Relaxed crystal structures

TbMgNi4 (F-43m), relaxed in r2SCAN:
{"group": "F-43m", "cell": {"a": 6.934}, "sites": [["Tb", "4a", 0, 0, 0], ["Mg", "4c", 0.25, 0.25, 0.25], ["Ni", "16e", 0.6237, 0.6237, 0.6237]]}

TbNi4In (F-43m), relaxed in r2SCAN:
{"group": "F-43m", "cell": {"a": 6.985}, "sites": [["Tb", "4a", 0, 0, 0], ["In", "4c", 0.25, 0.25, 0.25], ["Ni", "16e", 0.6239, 0.6239, 0.6239]]}

TbNi4Si (Cmmm), relaxed in r2SCAN:
{"group": "Cmmm", "cell": {"a": 5.023, "b": 8.106, "c": 3.916}, "sites": [["Tb", "2a", 0, 0, 0], ["Ni", "4i", 0, 0.3415, 0], ["Ni", "4f", 0.25, 0.25, 0.5], ["Si", "2c", 0.5, 0, 0.5]]}

TbNi4Sn (F-43m), relaxed in r2SCAN:
{"group": "F-43m", "cell": {"a": 6.997}, "sites": [["Tb", "4a", 0, 0, 0], ["Sn", "4c", 0.25, 0.25, 0.25], ["Ni", "16e", 0.6242, 0.6242, 0.6242]]}

TbNi3CuIn (R3m), relaxed in r2SCAN:
{"group": "R3m", "cell": {"a": 5.004, "c": 12.03}, "sites": [["Tb", "3a", 0, 0, 0], ["In", "3a", 0, 0, 0.2489], ["Cu", "3a", 0, 0, 0.6241], ["Ni", "9b", 0.4984, 0.5016, 0.1242]]}

TbNi4Zn (F-43m), relaxed in r2SCAN:
{"group": "F-43m", "cell": {"a": 6.842}, "sites": [["Tb", "4a", 0, 0, 0], ["Zn", "4c", 0.25, 0.25, 0.25], ["Ni", "16e", 0.6236, 0.6236, 0.6236]]}

TbNi4Ga (F-43m), relaxed in r2SCAN:
{"group": "F-43m", "cell": {"a": 6.856}, "sites": [["Tb", "4a", 0, 0, 0], ["Ga", "4c", 0.25, 0.25, 0.25], ["Ni", "16e", 0.6236, 0.6236, 0.6236]]}

TbNi4Pb (F-43m), relaxed in r2SCAN:
{"group": "F-43m", "cell": {"a": 7.066}, "sites": [["Tb", "4a", 0, 0, 0], ["Pb", "4c", 0.25, 0.25, 0.25], ["Ni", "16e", 0.6247, 0.6247, 0.6247]]}

TbNi3CuSn (R3m), relaxed in r2SCAN:
{"group": "R3m", "cell": {"a": 5.01, "c": 12.079}, "sites": [["Tb", "3a", 0, 0, 0], ["Sn", "3a", 0, 0, 0.2483], ["Cu", "3a", 0, 0, 0.6265], ["Ni", "9b", 0.4983, 0.5017, 0.1255]]}

TbNi3ZnSn (R3m), relaxed in PBEsol:
{"group": "R3m", "cell": {"a": 5.068, "c": 11.887}, "sites": [["Tb", "3a", 0, 0, 0], ["Sn", "3a", 0, 0, 0.2515], ["Zn", "3a", 0, 0, 0.6259], ["Ni", "9b", 0.4986, 0.5014, 0.1242]]}

TbNi3CuZn (R3m), relaxed in PBEsol:
{"group": "R3m", "cell": {"a": 4.866, "c": 11.767}, "sites": [["Tb", "3a", 0, 0, 0], ["Zn", "3a", 0, 0, 0.2488], ["Cu", "3a", 0, 0, 0.6229], ["Ni", "9b", 0.4982, 0.5018, 0.124]]}

TbNi2Ge2 (I4/mmm), relaxed in r2SCAN:
{"group": "I4/mmm", "cell": {"a": 4.057, "c": 9.685}, "sites": [["Tb", "2a", 0, 0, 0], ["Ni", "4d", 0, 0.5, 0.25], ["Ge", "4e", 0, 0, 0.3699]]}
